Relaxed structures: amorphous Zn59Al23Zr18 oxide

A learned potential made each cell by melting and quenching, and DFT then relaxed it at 0 K.

A cell of the glass, with its volume free (Al10O57Zn26Zr8), relaxed in r2SCAN+rVV10:
101
Lattice="10.6912 0 0 0 10.6912 0 0 0 10.6912" pbc="T T T"
O 2.732 2.555 0.125
O 0.088 7.892 0.34
O 7.75 8.496 0.255
Zr 3.798 0.613 0.38
Al 1.208 3.358 0.378
O 1.19 5.117 0.544
Al 7.077 1.975 0.579
Zr 5.245 5.069 0.648
Zn 9.972 5.977 0.58
O 6.085 0.529 0.831
O 5.777 3.112 0.793
O 5.857 6.886 1.031
O 1.98 10.382 0.977
O 8.519 4.266 1.062
O 10.058 10.534 1.223
Al 0.65 9.235 1.379
Zn 4.319 8.121 1.519
O 8.256 1.816 1.867
O 0.534 2.781 1.891
O 2.55 7.428 1.865
Zn 7.181 8.024 2.09
Zn 1.685 1.267 2.347
O 3.739 1.295 2.268
Zn 1.401 5.761 2.419
Zn 4.84 2.85 2.546
O 10.088 5.637 2.544
Al 9.12 0.46 2.599
O 4.539 4.757 2.586
O 5.525 9.03 2.712
Zn 6.252 0.122 2.821
Zr 9.446 3.528 2.768
O 0.541 8.786 3.1
O 8.049 10.002 3.363
Zn 9.954 7.192 3.737
O 9.814 1.463 3.837
O 5.76 1.694 3.84
O 7.908 7.355 3.758
O 1.927 1.296 4.241
Zr 2.187 8.157 4.166
Zn 3.897 0.902 4.279
O 8.105 3.972 4.271
Al 4.379 5.272 4.277
O 1.237 6.312 4.304
O 3.92 6.96 4.363
O 3.438 9.675 4.548
O 0.059 3.755 4.627
Zn 5.074 8.527 4.569
O 3.163 4.173 4.887
Zn 7.361 5.881 4.861
Al 8.089 9.025 4.867
Zn 6.593 2.924 5.009
O 5.774 4.844 5.247
Zr 0.415 1.763 5.367
O 9.584 8.212 5.43
Zr 1.437 4.859 5.721
O 6.559 8.708 5.669
Zn 9.129 4.033 5.981
O 4.032 1.213 6.211
O 1.571 8.408 6.204
O 8.602 10.402 6.25
Zn 3.614 3.021 6.441
Zn 2.717 10.323 6.42
O 0.83 0.159 6.605
O 1.608 3 6.753
O 7.963 5.445 6.84
O 6.833 2.39 6.896
O 9.599 2.356 6.977
Zr 10.268 9.343 6.963
O 10.518 5.133 7.076
O 2.486 5.933 7.166
Zn 6.444 4.348 7.466
Zn 6.646 8.533 7.522
Al 1.659 7.374 7.64
O 4.01 9.574 7.601
Zn 5.08 0.568 7.673
Zr 8.128 1.09 7.721
O 4.567 4.001 7.824
Al 9.296 6.263 7.896
Zn 0.223 3.386 8.111
O 10.654 7.576 8.072
Zn 4.111 5.845 8.234
O 8.212 7.684 8.373
O 6.716 10.376 8.429
O 5.319 7.383 8.599
O 9.626 10.424 8.83
Al 4.061 8.584 8.981
O 2.505 7.805 9.122
O 4.434 1.307 9.326
Zn 3.88 3.164 9.398
O 9.349 5.359 9.459
O 7.946 2.333 9.72
O 6.68 4.97 9.661
Zn 6.934 6.977 9.81
Zn 9.383 8.641 9.834
O 0.11 2.701 9.855
Al 8.221 4.136 10.05
O 3.717 5.323 10.15
Zn 10.168 0.954 10.297
Zn 6.495 9.8 10.294
O 4.456 9.312 10.534
Zn 2.111 6.75 10.673

A cell of the glass, with its volume free (Al10O57Zn26Zr8), relaxed in r2SCAN+rVV10:
101
Lattice="10.7274 0 0 0 10.7274 0 0 0 10.7274" pbc="T T T"
Al 5.438 10.318 -0.001
O 5.216 8.565 0.057
O 7.717 3.03 0.308
O 10.571 3.182 0.296
Al 1.011 4.497 0.3
Zn 8.921 9.326 0.407
Zr 4.514 4.431 0.529
O 1.21 10.632 0.68
O 6.274 5.309 0.814
O 7.586 7.882 1.049
O 9.215 0.32 1.108
Zn 3.815 7.866 1.344
O 10.117 7.925 1.324
Zn 7.741 1.469 1.377
O 6.118 0.214 1.5
Zn 1.24 7.42 1.459
O 1.062 5.508 1.756
O 9.02 5.433 1.874
O 3.767 5.844 1.89
O 4.431 3.113 2.076
Zn 7.386 4.33 2.137
Al 8.779 7.241 2.333
Al 1.834 10.42 2.323
O 2.245 8.702 2.516
Zn 6.526 9.175 2.493
O 3.408 0.358 2.711
Zn 2.921 4.319 2.889
Zn 9.598 10.318 2.867
Zr 5.044 1.402 3.005
O 7.075 2.421 3.036
O 5 8.119 2.953
O 1.35 3.382 3.154
Zr 10.529 4.815 3.247
O 8.33 8.848 3.299
O 0.616 0.191 3.499
Zn 4.934 6.24 3.491
O 6.654 5.484 3.694
O 9.586 3.171 3.88
Zn 3.644 9.067 3.947
O 9.23 6.521 4.037
O 6.015 10.566 4.152
Zn 0.656 2.069 4.254
Al 8.251 2.159 4.332
O 8.8 0.478 4.474
O 3.623 4.884 4.715
O 4.497 2.106 4.889
O 0.88 5.644 4.899
Al 7.65 6.243 4.879
O 3.165 7.484 5.189
Zr 7.504 9.718 5.34
Zn 10.439 7.131 5.397
Zn 10.562 10.618 5.487
Al 2.469 5.927 5.598
O 7.227 7.783 5.587
O 3.228 10.179 5.567
Zn 4.836 0.45 5.806
Al 4.096 3.538 5.766
O 0.458 8.835 5.826
O 7.835 2.456 5.993
O 0.336 1.631 6.127
O 7.956 5.287 6.302
Zr 2.404 8.744 6.601
O 5.437 4.083 6.73
Al 7.144 3.839 6.8
O 6.231 10.397 6.8
O 9.011 9.899 6.899
O 2.889 3.565 7.069
Zn 9.433 2.189 7.19
O 2.162 6.441 7.335
O 9.944 7.057 7.345
Zn 1.348 2.491 7.615
Zn 8.016 6.707 7.643
Al 10.182 8.794 7.709
Zn 0.453 5.543 7.882
O 10.441 3.75 8.001
Zn 5.558 9.19 8.082
O 1.071 9.296 8.208
Zn 4.314 4.309 8.32
O 3.645 8.922 8.266
O 7.557 3.464 8.433
O 6.634 7.704 8.474
Zn 8.288 10.588 8.638
O 9.312 1.459 9.036
O 1.67 1.234 9.076
Zn 3.131 7.049 9.057
O 9.362 8.833 9.334
O 6.576 0.135 9.501
Zn 6.626 2.148 9.525
O 4.57 5.867 9.557
O 8.255 5.893 9.619
O 4.874 2.982 9.707
Zr 9.092 3.93 9.741
Zr 2.208 9.975 9.761
O 0.224 5.57 9.864
Zn 3.145 2.077 10
Zn 9.772 7.029 10.246
Zr 6.464 6.912 10.316
O 3.881 0.254 10.361
Zn 10.642 1.265 10.54
O 2.578 3.918 10.582
O 2.335 7.996 10.58

A cell of the glass, with its volume free (Al10O57Zn26Zr8), relaxed in r2SCAN+rVV10:
101
Lattice="10.6178 0 0 0 10.6178 0 0 0 10.6178" pbc="T T T"
Al 3.911 2.109 0.317
O 1.06 7.461 0.257
Zr 8.358 3.919 0.502
O 4.377 3.752 0.661
O 6.836 5.305 0.657
O 9.932 2.456 0.848
Zr 5.129 10.013 0.781
Al 2.786 7.905 0.922
Zr 10.348 8.837 1.081
Zn 0.587 5.798 1.207
O 7.155 2.581 1.326
O 3.874 0.95 1.637
O 1.515 4.005 1.616
O 4.368 8.428 1.787
O 9.519 4.88 1.873
Zn 5.969 3.913 2.057
Zn 3.208 4.799 2.089
O 1.748 9.172 2.106
Zn 8.001 1.109 2.196
O 2.462 6.583 2.307
O 9.237 10.083 2.361
O 6.411 10.487 2.393
Zn 2.481 0.298 2.778
O 10.321 7.306 2.808
Zn 5.509 7.387 2.797
O 7.38 7.36 2.86
O 0.829 1.236 2.993
Zr 0.156 3.218 2.964
O 4.614 4.292 3.311
Zn 7.651 9.184 3.312
O 9.043 1.997 3.635
Zr 8.759 6.002 3.621
Zr 1.564 7.756 3.699
Zn 5.243 0.444 3.911
O 7.109 4.587 3.985
Zr 10.179 0.29 4.218
O 1.683 3.604 4.244
O 3.475 1.073 4.404
Zn 3.46 3.06 4.403
O 9.872 4.448 4.426
O 4.756 6.73 4.413
Al 5.534 5.165 4.775
Zn 7.901 2.95 4.887
O 0.394 9.162 4.856
O 5.67 9.308 4.925
O 2.922 8.805 4.971
O 8.325 10.092 5.024
O 6.456 1.371 5.21
O 1.381 6.676 5.411
O 8.731 6.822 5.447
Zn 0.91 4.871 5.483
Al 4.483 8.122 5.45
O 4.436 4.165 5.819
O 0.514 1.161 5.857
Zn 9.335 8.583 5.892
Al 6.789 10.133 6.024
Zn 2.634 0.618 6.092
Zn 5.4 2.609 6.215
O 6.342 5.819 6.311
O 8.745 2.591 6.65
Zr 1.793 8.217 6.772
Al 10.478 2.411 6.898
Al 7.667 6.774 6.928
O 3.935 7.686 7.113
O 7.484 8.587 7.063
O 0.765 3.897 7.159
O 3.742 1.789 7.305
Zn 4.739 5.609 7.408
O 10.4 8.802 7.483
O 5.875 10.515 7.5
O 2.168 10.098 7.615
Zn 0.18 10.555 7.903
O 6.196 2.631 8.027
Zn 2.553 3.129 8.063
Al 7.904 2.35 8.198
O 8.801 6.296 8.218
O 1.404 6.941 8.246
Al 5.132 1.239 8.288
Zn 10.036 4.832 8.355
O 0.123 1.718 8.494
O 3.363 4.792 8.55
Zn 7.299 9.695 8.716
O 8.181 0.782 9.009
O 5.84 6.498 8.95
Zn 10.17 7.549 8.98
Zn 4.537 8.008 9.062
O 8.646 3.618 9.179
Al 2.189 5.871 9.366
Zn 2.197 0 9.613
O 0.75 4.895 9.849
O 2.459 1.995 9.919
O 4.987 1.033 9.998
Zn 9.719 1.064 10.142
Zn 4.981 5.226 10.162
Zn 7.298 7.023 10.18
O 6.283 8.928 10.158
O 3.381 9.237 10.268
O 0.343 10.187 10.297
O 3.443 6.583 10.423
Zn 0.986 3.068 10.55
O 8.982 7.941 10.533

A cell of the glass, with its volume free (Al10O57Zn26Zr8), relaxed in r2SCAN+rVV10:
101
Lattice="10.6919 0 0 0 10.6919 0 0 0 10.6919" pbc="T T T"
O 0.79 1.057 0.147
O 5.899 2.462 0.127
Zn 3.372 4.612 0.191
O 1.719 5.856 0.248
O 2.196 9.328 0.566
Al 3.598 10.439 0.573
O 1.974 3.266 0.692
Al 7.441 1.786 0.77
O 6.56 5.452 0.865
O 4.973 9.445 0.87
Zn 10.519 2.545 0.991
Zn 2.322 7.525 1.122
Zn 9.894 8.057 1.089
O 7.565 0.132 1.211
Al 6.01 3.826 1.269
O 10.052 4.295 1.504
Al 0.783 5.272 1.678
O 10.038 9.903 1.707
O 3.175 0.886 1.844
O 7.197 8.234 1.837
Zn 1.147 10.607 1.903
O 4.401 3.945 1.977
O 7.353 3.012 2.066
O 0.324 6.943 2.121
Zn 7.376 6.415 2.339
O 3.627 7.23 2.502
Zr 2.623 2.779 2.576
Zn 5.389 8.377 2.626
Zn 8.379 9.777 2.768
O 0.667 1.97 2.861
Zn 8.835 3.823 2.988
O 1.843 4.687 2.985
Zn 4.275 5.53 3.127
O 8.663 5.685 3.565
O 1.82 9.646 3.632
Zn 3.552 0.25 3.678
O 5.89 6.439 3.935
O 5.347 1.252 4.008
Zn 10.287 6.699 3.988
Zn 3.091 8.225 4.113
O 4.685 9.443 4.084
O 9.751 8.54 4.187
O 7.435 9.786 4.387
O 2.949 1.976 4.48
Al 0.037 2.085 4.516
O 9.096 2.681 4.565
Al 0.402 9.549 4.646
O 3.964 4.483 4.881
Zn 2.019 4.753 4.978
Zn 7.402 5.668 5.016
Al 5.974 10.514 4.96
O 0.013 0.477 5.195
Zr 5.099 2.68 5.341
O 0.6 6.017 5.523
Zn 8.23 8.483 5.503
O 0.908 3.194 5.646
O 6.824 3.876 5.644
Zn 4.822 6.204 5.641
O 3.258 7.375 5.825
O 6.768 1.307 6.021
Al 8.121 2.524 6.064
Zn 2.31 1.923 6.347
O 0.68 8.976 6.308
O 7.993 6.806 6.476
O 5.626 9.731 6.566
Zn 10.592 4.472 6.762
O 4.196 1.989 6.979
O 8.772 3.974 7.149
Zr 1.509 7.234 7.079
Zn 4.248 8.778 7.227
O 9.019 1.421 7.308
O 5.489 5.508 7.267
Zr 10.356 10.594 7.298
O 8.602 9.296 7.372
Al 7.049 4.627 7.515
Zn 7.148 10.656 7.489
O 2.104 5.374 7.7
O 1.38 1.065 7.783
O 6.556 3.082 8.245
Zn 3.906 5.001 8.211
O 10.482 6.758 8.335
O 2.762 8.377 8.269
Zr 8.529 7.423 8.423
Zn 9.12 2.824 8.782
Zr 5.173 1.877 8.914
O 0.333 3.509 8.93
O 7.602 5.595 8.958
O 0.006 9.848 9.09
O 3.584 3.249 9.247
O 6.414 0.197 9.288
Zn 0.828 5.346 9.299
Zn 1.901 9.719 9.318
O 6.455 7.816 9.35
Zr 1.83 2.163 9.512
O 3.431 0.584 9.711
O 4.507 5.762 9.916
Al 6.191 6.153 9.932
O 8.766 8.448 10.29
O 8.908 1.927 10.483
Zn 9.744 10.678 10.587
Zr 6.78 9.337 10.683

A cell of the glass, with its volume free (Al10O57Zn26Zr8), relaxed in r2SCAN+rVV10:
101
Lattice="10.7527 0 0 0 10.7527 0 0 0 10.7527" pbc="T T T"
Zn 2.132 1.699 0.151
Zn 4.05 6.176 0.35
Zn 10.09 3.991 0.493
O 2.384 8.516 0.507
O 5.402 9.301 0.532
Zr 7.254 2.548 0.571
O 1.242 3.457 0.615
O 10.684 6.768 0.738
Zn 8.92 7.469 0.782
O 8.53 9.48 0.949
O 9.239 2.087 1.044
O 3.013 0.299 1.058
O 7.43 6.484 1.481
O 6.258 3.919 1.806
Zn 4.741 0.127 1.874
O 6.005 1.482 1.928
O 10.732 10.351 1.861
O 4.612 6.424 2.109
Zr 1.906 9.621 2.094
Al 1.9 3.614 2.282
O 9.91 4.606 2.339
Zn 5.322 8.251 2.294
O 3.46 2.826 2.517
Al 9.277 9.584 2.544
Zr 0.099 6.253 2.727
O 1.924 5.295 2.767
Al 5.17 2.948 2.897
Zn 9.857 2.734 3.038
Zr 6.528 5.625 3.039
O 9.51 7.927 3.026
O 3.928 9.481 3.029
O 0.942 2.55 3.29
O 1.575 7.997 3.295
Zn 3.216 6.49 3.496
Zn 7.049 1.059 3.661
O 8.17 10.296 3.677
O 8.18 2.59 3.803
O 6.306 7.615 3.887
Zn 2.547 1.904 4.182
O 5.215 4.359 4.17
O 2.148 -0.001 4.333
O 5.404 1.808 4.39
Zn 8.373 7.378 4.505
O 7.834 5.523 4.557
O 10.51 6.269 4.849
Al 3.34 9.285 4.783
O 3.859 7.523 4.927
Zn 0.572 7.976 5.048
O 10.295 9.711 5.257
Al 8.575 10.062 5.393
Zn 8.527 2.717 5.644
O 3.153 2.957 5.661
Al 1.033 10.486 5.7
Zr 5.192 3.156 5.843
O 4.726 9.822 5.782
Zr 5.651 7.993 5.89
O 7.758 8.605 5.925
O 1.957 8.997 6.064
O 8.251 0.805 6.205
O 10.193 3.588 6.387
Al 10.572 5.377 6.393
Zn 7.757 5.456 6.506
O 7.11 3.557 6.795
Zn 2.481 4.273 6.816
O 1.45 5.806 6.886
O 0.875 0.858 7.02
O 6.189 6.375 6.988
O 9.342 6.12 7.402
Zn 2.272 7.508 7.436
O 4.739 1.827 7.532
Zn 4.786 10.582 7.535
Al 0.006 2.359 7.576
O 4.384 4.432 7.719
O 4.145 7.61 7.702
Zn 8.102 0.441 8.067
Zn 2.707 1.576 8.1
O 1.45 3.148 8.206
Al 4.911 6.113 8.181
O 6.424 9.959 8.303
Zn 9.474 7.809 8.416
O 9.386 1.992 8.623
Zn 8.013 3.397 8.553
O 0.705 8.172 8.569
O 3.122 10.463 8.65
Zn 1.128 10.027 8.678
Al 4.813 3.053 8.832
O 9.189 9.854 9.083
O 6.333 3.027 9.606
Zn 2.123 4.186 9.728
O 7.991 7.556 9.713
O 3.47 2.674 9.845
O 5.453 5.932 9.816
O 2.654 5.96 9.842
O 0.759 0.632 9.995
Zr 7.086 9.382 10.063
Zn 1.281 7.257 10.231
O 8.449 4.252 10.305
Zn 3.653 9.67 10.311
O 7.546 0.702 10.353
Zn 7.235 5.774 10.393
Zr 9.674 0.367 10.721

A cell of the glass, with its volume free (Al10O57Zn26Zr8), relaxed in r2SCAN+rVV10:
101
Lattice="10.7184 0 0 0 10.7184 0 0 0 10.7184" pbc="T T T"
O 4.945 0.197 0.472
Al 4.654 1.935 0.527
O 0.061 5.383 0.499
Zn 1.498 1.659 0.75
Zn 9.391 10.703 0.662
O 7.772 1.069 0.759
O 5.023 5.513 0.82
Al 5.976 9.562 0.896
O 7.814 6.193 1.147
O 4.587 8.447 1.194
O 2.03 10.269 1.188
Zr 3.445 6.652 1.326
O 1.035 7.33 1.826
O 2.381 4.975 2.003
Zn 6.424 5.107 2.09
Al 0.733 5.581 2.119
Zn 3.183 0.48 2.321
Al 7.818 1.971 2.264
O 4.353 2.125 2.29
Zn 0.881 9.168 2.284
Zn 7.96 7.546 2.41
O 6.782 9.129 2.431
O 9.906 10.142 2.422
O 1.59 1.88 2.724
O 9.476 2.286 2.697
Zn 2.935 3.38 2.93
O 6.967 3.429 2.857
O 3.638 7.091 3.334
Zn 4.867 8.61 3.329
O 7.178 0.831 3.433
O 10.557 5.192 3.512
Zr 10.686 0.948 3.648
Zn 5.353 1.268 3.728
O 4.119 10.406 3.846
O 5.92 5.764 3.948
Zn 9.716 3.606 4.163
O 8.45 7.778 4.202
O 1.349 9.992 4.179
Zr 7.542 9.822 4.409
Al 4.173 5.931 4.537
O 3.824 4.176 4.564
Zn 9.6 6.284 4.784
Zr 6.549 3.942 4.925
O 5.968 8.519 5.024
O 9.428 10.327 5.047
Al 2.798 10.565 5.029
O 10.435 2.165 5.243
O 8.418 4.638 5.193
O 2.579 1.546 5.382
O 5.334 2.298 5.353
Zn 6.936 6.869 5.444
Zn 0.164 9.005 5.367
Al 3.642 2.861 5.912
O 6.866 0.222 6.02
O 0.086 7.169 5.984
O 3.801 6.711 6.094
O 3.085 9.574 6.415
Zn 1.033 2.484 6.509
O 6.058 5.208 6.465
Zn 4.713 8.423 6.49
Zn 8.731 0.297 6.773
O 2.44 3.975 6.821
O 7.254 2.969 6.88
O 8.252 6.626 6.884
Al 6.126 1.581 6.973
Zn 1.047 5.457 7.1
O 0.223 9.5 7.34
Zn 4.31 5.465 7.41
O 4.335 1.923 7.501
O 10.152 4.436 7.52
Zr 8.054 4.688 7.62
Zr 9.63 7.812 7.74
Zn 2.016 8.546 7.69
O 8.198 9.22 7.794
Zn 3.904 0.077 7.985
O 5.163 9.249 8.144
O 9.545 1.082 8.212
O 1.321 1.987 8.349
O 1 7.025 8.379
O 6.617 0.821 8.563
Al 6.757 9.778 8.638
Zn 10.233 2.846 8.808
Zn 2.985 3.002 8.796
Zr 0.457 0.128 8.972
O 3.995 4.675 9.036
O 2.441 10.058 9.014
O 6.719 5.514 9.186
O 8.569 3.619 9.507
O 9.269 6.796 9.478
Zn 7.443 2.027 9.821
Al 5.418 4.659 10.029
Zn 7.342 7.131 10.069
O 10.491 9.18 10.184
O 6.964 9.01 10.263
Zr 0.515 7.273 10.398
O 2.565 7.437 10.425
O 10.618 1.307 10.578
O 3.071 2.279 10.605
O 5.827 3.035 10.555
Zn 8.974 5.034 10.711
Zn 3.276 9.43 10.656
